Relaxed point defects in Cu2BeSiTe4 (I-4)

Each is one defect in a periodic cell, named by the atoms that it adds and removes. Nearby atoms may have rearranged, and its site needn't be the most stable one. Unless it was free, the lattice is the bulk crystal's, which may come from another functional.

One interstitial H atom (Be6Cu12HSi6Te24, charge +1), loosely relaxed in r2SCAN:
49
Lattice="2.9461 -8.8382 -5.7691 2.9461 8.8382 -5.7691 8.8382 -2.9461 5.7691" pbc="T T T"
Cu 5.895 -2.913 -8.668
Si 8.815 -0.01 -8.626
Te 7.33 -4.436 -7.161
Te 4.458 -1.408 -7.167
Te 10.356 -1.406 -7.159
Te 7.328 1.448 -7.161
Te 4.458 4.489 -7.167
Cu 2.953 -8.8 -5.775
Be 5.88 -5.865 -5.784
Cu 2.949 -2.924 -5.775
Cu 8.846 -2.923 -5.776
Be 5.896 0.018 -5.785
Be 11.775 0.022 -5.752
Cu 2.949 2.972 -5.777
Te 4.466 -4.437 -4.388
Te 10.361 -4.422 -4.375
Te 7.305 -1.434 -4.397
Te 13.212 -1.411 -4.38
Te 4.466 1.448 -4.402
Te 10.341 1.462 -4.362
Te 7.333 4.509 -4.414
Te 4.464 7.353 -4.392
Te 7.275 -7.286 -4.331
Si 5.839 3.049 -2.978
Cu 2.946 -5.866 -2.894
Cu 8.847 -5.864 -2.895
Si 5.9 -2.946 -2.892
Si 11.801 -2.923 -2.884
Cu 8.861 -0.071 -2.921
Cu 2.938 0.039 -2.906
Te 7.546 1.684 -1.53
Te 10.263 -7.385 -1.381
Te 7.408 -4.353 -1.392
Te 4.364 -1.511 -1.434
Te 10.291 -1.52 -1.378
Te 1.514 1.549 -1.402
Te 10.294 4.418 -1.405
H 6.176 1.328 -0.417
Cu 5.894 -5.871 -0.007
Be 2.933 -2.909 -0.017
Be 8.855 -2.945 -0.003
Be 8.915 3.044 0.063
Cu 5.75 -0.124 0.164
Te 10.269 -4.372 1.39
Te 7.458 -1.502 1.401
Te 10.276 1.526 1.398
Si 8.844 -5.871 2.89
Cu 5.894 -2.91 2.872
Si 8.838 0.045 2.907

One interstitial H atom (Be6Cu12HSi6Te24, charge -1), loosely relaxed in r2SCAN:
49
Lattice="2.9461 -8.8382 -5.7691 2.9461 8.8382 -5.7691 8.8382 -2.9461 5.7691" pbc="T T T"
Cu 5.974 -2.94 -8.651
Te 7.365 -4.501 -7.154
Te 4.488 -1.452 -7.161
Te 10.363 -1.432 -7.158
Te 7.344 1.402 -7.176
Te 4.487 4.458 -7.203
Be 5.875 -5.979 -5.841
Cu 8.901 -3.009 -5.756
Be 5.934 -0.033 -5.765
Cu 3.033 2.894 -5.795
Cu 8.841 2.923 -5.764
Cu 2.995 -2.952 -5.722
Be 11.783 -0.012 -5.725
Te 7.349 -7.35 -4.401
Te 4.515 -4.497 -4.401
Te 10.414 -4.519 -4.358
Te 7.351 -1.485 -4.381
Te 13.232 -1.486 -4.402
Te 4.505 1.387 -4.372
Te 10.345 1.413 -4.351
Te 7.314 4.446 -4.393
Te 4.491 7.345 -4.406
Si 5.927 -8.842 -2.906
Cu 2.965 -5.921 -2.932
Si 11.813 -2.972 -2.884
Si 5.867 -2.949 -2.888
Cu 8.833 -0.032 -2.865
Cu 2.845 0.086 -2.859
Si 5.915 2.925 -2.89
Cu 8.828 5.873 -2.895
Cu 8.815 -5.908 -2.849
Te 4.328 -1.506 -1.457
Te 1.406 1.692 -1.518
Te 7.375 -4.371 -1.409
Te 10.303 -1.554 -1.385
Te 7.433 1.523 -1.385
Te 10.317 4.404 -1.42
Te 10.213 -7.359 -1.253
Cu 5.89 -0.063 -0.06
Cu 0.1 0.054 -0.093
Be 8.849 -2.993 -0.018
Be 2.953 -2.94 -0.023
Be 8.958 2.944 -0.019
Te 7.381 -1.618 1.309
Te 10.402 1.53 1.327
Te 10.28 -4.386 1.388
H 7.523 1.248 1.647
Si 8.433 0.396 2.5
Si 8.848 -5.891 2.871

One interstitial H atom (Be6Cu12HSi6Te24, atomic moments summing to 0.6 μB), relaxed in r2SCAN:
49
Lattice="2.9461 -8.8382 -5.7691 2.9461 8.8382 -5.7691 8.8382 -2.9461 5.7691" pbc="T T T"
Cu 5.905 -2.955 -8.65
Si 8.777 0.033 -8.554
Cu 5.873 2.95 -8.635
Te 7.349 -4.481 -7.165
Te 4.467 -1.439 -7.153
Te 4.479 4.522 -7.158
Te 10.336 -1.426 -7.141
Te 7.248 1.438 -7.073
Cu 2.966 -8.83 -5.755
Be 5.905 -5.873 -5.762
Cu 2.945 -2.953 -5.762
Cu 8.848 -2.975 -5.759
Cu 2.968 2.968 -5.796
Be 5.844 0.003 -5.718
Te 7.298 -7.341 -4.37
Te 4.465 -4.461 -4.361
Te 10.375 -4.476 -4.382
Te 7.307 -1.458 -4.399
Te 13.215 -1.441 -4.374
Te 4.444 1.451 -4.354
Te 10.411 1.463 -4.434
Te 7.333 4.497 -4.399
Te 4.47 7.35 -4.341
Cu 8.96 -0.082 -3.013
Cu 8.831 -5.892 -2.898
Si 11.806 -2.968 -2.888
Si 5.895 -2.941 -2.879
Cu 2.929 0.015 -2.863
Si 5.925 2.97 -2.919
Te 7.628 1.568 -1.581
Te 10.277 -7.407 -1.404
Te 7.409 -4.364 -1.398
Te 4.425 -1.473 -1.387
Te 10.306 -1.533 -1.402
Te 1.507 1.551 -1.384
Te 10.298 4.429 -1.419
H 5.583 1.703 -0.267
Cu 6.008 0.179 -0.121
Be 8.864 -8.848 -0.018
Cu 5.888 -5.876 -0.006
Be 2.963 -2.877 0.02
Be 8.837 -2.926 -0.005
Be 8.894 2.99 -0.017
Te 7.41 -1.441 1.346
Te 10.27 -4.363 1.385
Te 10.287 1.524 1.371
Si 8.85 -5.865 2.881
Cu 5.9 -2.886 2.857
Si 8.854 0.031 2.873
